Relaxed structures: Pm-3m TiRu(110) on Im-3m W(110)

1 cell of TiRu(110) on 2 of W(110), with [001] along [001]; the film is strained by +3.1% and +3.1% in the plane and −2.1% along its normal. The learned potential PET-MAD placed the film on the substrate, for up to three pairs of terminations. DFT then relaxed up to 6 Å on each side of the interface, with the rest of the substrate held and the rest of the film rigid, and the same atoms of each slab alone.

The interface (6 Ru, 6 Ti and 12 W atoms), relaxed in r2SCAN+rVV10:
24
Lattice="1.8238 2.5792 0 -3.6475 2.5792 0 0 0 38.4" pbc="T T F"
W -1.823 1.292 7.282
W 0.913 1.292 7.282
W 0.001 0.001 9.433
W -0.911 2.58 9.433
W -1.824 1.29 11.661
W 0.912 1.29 11.661
W 0 0 13.906
W -0.912 2.579 13.882
W -1.824 1.29 16.146
W 0.911 1.29 16.115
W -0.912 2.58 18.339
W 0 0.001 18.37
Ru 0.911 1.291 20.529
Ti -1.824 1.291 20.579
Ti -0.001 0.002 22.676
Ru -0.912 2.581 22.666
Ti -1.825 1.292 24.778
Ru 0.911 1.291 24.771
Ti -0.002 0.003 26.881
Ru -0.911 2.581 26.858
Ru 0.914 1.293 28.988
Ti -1.823 1.297 29.057
Ru -0.904 2.58 30.957
Ti 0.001 0.01 31.099

The strained slab of Pm-3m TiRu(110) alone (6 Ru and 6 Ti atoms), relaxed in r2SCAN+rVV10:
12
Lattice="1.8238 2.5792 0 -3.6475 2.5792 0 0 0 24" pbc="T T F"
Ti -1.823 1.294 6.78
Ru 0.913 1.294 6.89
Ti 0 0.005 8.812
Ru -0.911 2.584 8.851
Ti -1.824 1.296 10.954
Ru 0.914 1.294 10.96
Ru -0.91 2.583 13.03
Ti -0.001 0.005 13.054
Ti -1.822 1.3 15.229
Ru 0.915 1.295 15.16
Ru -0.903 2.583 17.13
Ti 0.003 0.013 17.272
